Relaxed structures from a DFT study of interstitial F in amorphous In-Ga-Zn oxide (In:Ga:Zn = 3:2:1)

They can include metastable forms and reference structures, such as a clean host or a free molecule. Learned potentials proposed many of the starting structures, and made any amorphous part.

A periodic cell (FGa24In36O102Zn12, charge -1), relaxed in r2SCAN:
175
Lattice="13.0706 0 0 0 13.0706 0 0 0 13.0706" pbc="T T T"
O 7.007 12.308 0.142
O 12.114 9.221 0.23
Ga 11.032 2.115 0.251
O 10.439 12.145 0.35
Ga 5.477 11.274 0.399
Zn 8.191 2.518 0.714
O 8.798 9.253 0.705
In 12.295 11.301 0.734
O 6.272 1.794 0.896
O 0.561 3.265 0.916
O 10.275 3.725 0.853
O 3.194 1.347 1.039
O 4.473 4.019 1.138
Ga 7.828 5.85 1.064
Zn 4.519 5.958 1.147
Zn 0.615 8.222 1.122
O 3.841 11.761 1.132
In 10.525 8.052 1.256
O 5.912 9.753 1.371
Ga 0.059 5.176 1.494
O 6.43 6.897 1.467
O 7.694 4.136 1.648
O 0.943 12.169 1.6
O 9.588 6.132 1.672
Ga 7.151 0.111 1.824
O 11.473 1.327 1.846
In 2.527 3.39 1.752
O 12.365 7.085 2.141
In 3.786 9.489 2.053
O 1.777 5.383 2.198
O 8.51 1.281 2.295
O 1.677 9.317 2.293
Ga 4.088 0.355 2.377
O 8.309 11.7 2.363
In 10.102 12.811 2.419
In 5.997 3.339 2.497
O 4.066 7.371 2.505
In 7.804 9.748 2.481
Ga 10.173 4.539 2.587
O 11.522 11.178 2.763
O 12.055 4.503 2.857
O 5.724 12.622 2.886
O 4.656 1.951 3.311
In 12.552 2.466 3.284
O 9.838 8.646 3.275
Ga 1.219 12.359 3.39
Zn 2.561 6.589 3.466
O 1.611 2.909 3.646
O 5.058 4.946 3.559
In 5.93 6.902 3.664
O 2.903 13.046 3.765
O 7.238 8.506 3.942
O 0.012 0.561 4.041
Ga 12.186 6.905 4.005
Ga 11.073 9.861 3.956
O 4.256 10.07 3.999
O 9.936 3.454 4.054
O 7.786 5.904 4.141
Ga 1.128 9.42 4.063
Zn 8.814 1.879 4.189
O 12.487 8.737 4.348
Ga 8.957 7.298 4.499
O 9.802 0.16 4.561
O 7.024 2.751 4.579
O 10.574 6.239 4.599
O 1.03 11.101 4.71
Zn 2.355 1.538 4.827
O 2.19 8.123 4.838
In 5.438 11.586 4.77
Ga 5.488 1.789 4.957
Zn 1.103 4.328 4.96
O 0.359 6.114 5.053
Ga 4.376 4.532 5.179
O 2.814 5.485 5.266
O 7.381 10.927 5.322
In 11.8 12.68 5.325
O 12.551 3.267 5.457
O 10.759 10.783 5.474
O 3.949 2.725 5.632
Zn 7.479 4.572 5.55
Zn 3.867 8.904 5.636
O 5.364 7.547 5.697
In 10.794 4.449 5.849
O 5.76 0.284 5.913
In 6.815 9.038 6.093
Ga 1.753 6.835 6.203
O 8.667 8.035 6.153
In 9.032 11.746 6.178
O 5.707 4.843 6.378
O 1.556 1.014 6.532
O 11.438 1.28 6.599
O 4.945 10.352 6.56
O 8.934 4.482 6.789
Ga 0.08 2.115 6.952
F 1.497 3.58 7.01
O 12.609 11.916 7.071
O 3.217 7.709 7.279
O 8.782 0.376 7.407
In 1.545 12.096 7.405
In 4.821 6.337 7.538
In 3.541 2.864 7.653
O 11.242 8.239 7.695
In 6.763 0.666 7.807
O 0.86 6.745 7.775
In 12.003 10.113 7.778
O 11.353 4.934 7.971
O 9.758 10.647 7.958
Ga 10.428 1.129 8.072
O 5.591 2.332 8.104
In 9.225 8.542 8.085
O 7.175 9.143 8.221
Ga 4.804 11.068 8.236
Zn 12.114 6.683 8.338
O 1.151 9.975 8.299
O 3.447 12.307 8.258
O 3.743 4.772 8.436
O 12.757 2.013 8.787
In 9.227 4.9 8.839
O 6.178 12.096 8.889
In 1.963 8.034 8.961
O 9.895 2.572 9.108
O 5.564 6.902 9.375
O 1.072 12.652 9.408
O 2.831 2.353 9.451
O 8.973 7.049 9.548
O 4.606 9.68 9.5
O 7.347 4.506 9.637
Ga 6.152 8.622 9.617
O 10.79 0.076 9.654
Ga 6.274 3.03 9.668
In 11.917 3.633 9.667
Zn 9.876 11.278 9.777
O 7.22 1.454 10.035
O 11.935 10.416 9.953
In 2.972 0.418 10.09
O 12.696 7.471 10.187
In 3.003 4.319 10.337
In 0.954 10.761 10.374
O 2.496 6.43 10.509
In 12.715 0.522 10.561
In 9.216 1.207 10.63
O 10.479 4.758 10.573
O 0.665 4.161 10.712
O 2.275 9.06 10.788
O 8.504 12.217 10.919
In 6.393 12.695 10.938
O 5.211 3.784 11.02
In 6.245 5.739 11.002
O 9.481 9.599 11.014
In 11.495 8.825 11.222
Ga 3.864 10.152 11.218
Ga 8.705 7.795 11.259
O 6.883 8.249 11.323
O 2.79 11.655 11.315
O 4.668 0.771 11.355
In 0.528 6.133 11.453
O 1.49 1.152 11.678
O 5.514 10.904 11.674
O 12.086 2.198 11.785
Ga 3.079 7.523 11.978
O 0.137 11.904 12.018
Ga 0.931 2.884 12.169
O 2.722 3.558 12.29
O 8.032 5.914 12.263
O 4.716 6.557 12.336
O 10.267 7.384 12.256
In 10.277 5.272 12.498
O 9.377 1.703 12.561
In 4.583 2.428 12.657
In 8.848 11.06 12.674
O 3.92 9.035 12.81
O 12.319 5.539 12.96
O 1.59 7.147 12.977
Zn 5.88 8.235 13.065
In 2.134 12.738 13.066

A periodic cell (FGa24In36O102Zn12, charge -1), relaxed in HSE06:
175
Lattice="13.0706 0 0 0 13.0706 0 0 0 13.0706" pbc="T T T"
O 12.104 9.22 0.229
O 7.025 12.277 0.188
Ga 11.024 2.127 0.257
Ga 5.473 11.274 0.401
O 10.413 12.142 0.368
Zn 8.144 2.476 0.697
O 8.816 9.277 0.717
In 12.273 11.303 0.713
O 10.281 3.749 0.832
O 6.235 1.788 0.888
O 0.594 3.288 0.884
O 3.178 1.355 1.036
Ga 7.828 5.834 1.042
O 4.425 4.015 1.148
Zn 4.522 5.956 1.145
Zn 0.609 8.212 1.114
O 3.852 11.783 1.133
In 10.52 8.045 1.261
O 5.905 9.751 1.369
Ga 0.069 5.158 1.485
O 6.437 6.885 1.462
O 7.658 4.121 1.602
O 0.928 12.158 1.569
O 9.574 6.128 1.675
In 2.507 3.375 1.788
Ga 7.155 0.067 1.868
O 11.441 1.356 1.863
O 12.351 7.084 2.14
In 3.806 9.475 2.072
O 1.776 5.379 2.201
O 8.494 1.263 2.287
O 1.709 9.279 2.285
Ga 4.081 0.364 2.373
In 10.1 12.806 2.435
In 5.973 3.339 2.472
O 4.085 7.368 2.521
In 7.799 9.743 2.465
O 8.302 11.692 2.462
Ga 10.189 4.538 2.563
O 11.508 11.167 2.73
O 12.063 4.488 2.844
O 5.71 12.646 2.925
O 4.642 1.967 3.306
In 12.499 2.463 3.339
O 9.849 8.632 3.273
Ga 1.196 12.374 3.357
Zn 2.566 6.589 3.468
O 5.087 4.949 3.562
O 2.866 0.005 3.732
O 1.567 2.906 3.662
In 5.952 6.906 3.663
O 7.238 8.524 3.936
Ga 11.078 9.863 3.937
O 13.04 0.549 4.019
O 9.946 3.47 4.041
Ga 12.191 6.914 4.003
Ga 1.134 9.418 4.041
O 4.276 10.086 3.997
Zn 8.816 1.892 4.167
O 7.793 5.923 4.161
O 12.492 8.743 4.326
Ga 8.972 7.305 4.502
O 9.821 0.182 4.563
O 7.019 2.751 4.57
O 10.591 6.25 4.624
O 1.019 11.101 4.647
Zn 2.34 1.536 4.838
O 2.195 8.14 4.847
In 5.453 11.584 4.788
Ga 5.488 1.79 4.938
Zn 1.081 4.328 4.981
O 0.377 6.127 5.037
Ga 4.375 4.538 5.165
O 2.819 5.49 5.262
In 11.815 12.658 5.335
O 10.738 10.802 5.432
O 7.368 10.938 5.386
O 12.511 3.267 5.494
O 3.958 2.729 5.633
Zn 7.468 4.573 5.556
Zn 3.882 8.908 5.63
O 5.383 7.557 5.699
O 5.748 0.296 5.911
In 10.776 4.47 5.856
O 8.673 8.052 6.145
In 6.824 9.038 6.096
Ga 1.764 6.846 6.197
In 9.044 11.748 6.168
O 5.687 4.852 6.38
O 1.507 0.977 6.51
O 11.461 1.215 6.641
O 4.934 10.362 6.567
O 8.932 4.493 6.798
Ga 0.073 2.101 6.971
F 1.523 3.547 6.981
O 12.645 11.83 7.029
O 3.232 7.699 7.285
O 8.773 0.36 7.404
In 1.537 12.108 7.44
In 4.833 6.347 7.541
In 3.615 2.896 7.654
O 11.245 8.242 7.699
In 6.762 0.66 7.792
O 0.863 6.787 7.764
In 12.031 10.088 7.827
O 11.342 4.941 7.984
O 9.778 10.643 7.953
Ga 10.409 1.109 8.08
O 5.641 2.344 8.107
In 9.235 8.547 8.067
O 7.187 9.134 8.215
Ga 4.796 11.073 8.241
Zn 12.122 6.688 8.348
O 1.165 9.972 8.339
O 3.429 12.297 8.284
O 3.752 4.789 8.442
O 12.767 2.028 8.804
In 9.228 4.912 8.844
O 6.16 12.118 8.884
In 1.984 8.041 8.955
O 9.895 2.55 9.112
O 2.861 2.349 9.412
O 5.592 6.902 9.369
O 1.058 12.655 9.425
O 8.993 7.063 9.537
O 4.627 9.691 9.512
O 7.361 4.51 9.64
Ga 6.165 8.625 9.614
O 10.784 0.069 9.668
Ga 6.308 3.024 9.684
In 11.907 3.635 9.663
Zn 9.865 11.269 9.774
O 11.954 10.387 9.975
In 2.962 0.43 10.097
O 7.232 1.447 10.052
O 12.664 7.442 10.216
In 2.994 4.314 10.313
In 0.96 10.765 10.39
O 2.494 6.43 10.501
In 12.707 0.521 10.576
In 9.219 1.198 10.638
O 10.46 4.728 10.577
O 0.65 4.166 10.71
O 2.289 9.059 10.78
O 8.487 12.215 10.927
In 6.383 12.703 10.927
O 5.237 3.779 11.022
In 6.24 5.727 10.995
O 9.495 9.601 11.027
Ga 8.703 7.792 11.248
In 11.492 8.811 11.236
Ga 3.866 10.162 11.221
O 4.665 0.78 11.342
O 6.897 8.281 11.317
O 2.778 11.656 11.328
In 0.543 6.129 11.456
O 1.495 1.145 11.675
O 5.503 10.94 11.678
O 12.095 2.181 11.803
Ga 3.084 7.528 11.966
O 0.113 11.909 12.007
Ga 0.945 2.884 12.152
O 2.739 3.543 12.229
O 8.02 5.929 12.245
O 4.721 6.558 12.327
O 10.25 7.385 12.268
O 9.379 1.726 12.55
In 10.296 5.283 12.485
In 4.565 2.43 12.651
In 8.851 11.056 12.661
O 3.934 9.037 12.797
O 12.328 5.556 12.96
O 1.599 7.151 12.962
Zn 5.88 8.226 13.056
In 2.134 12.744 13.069
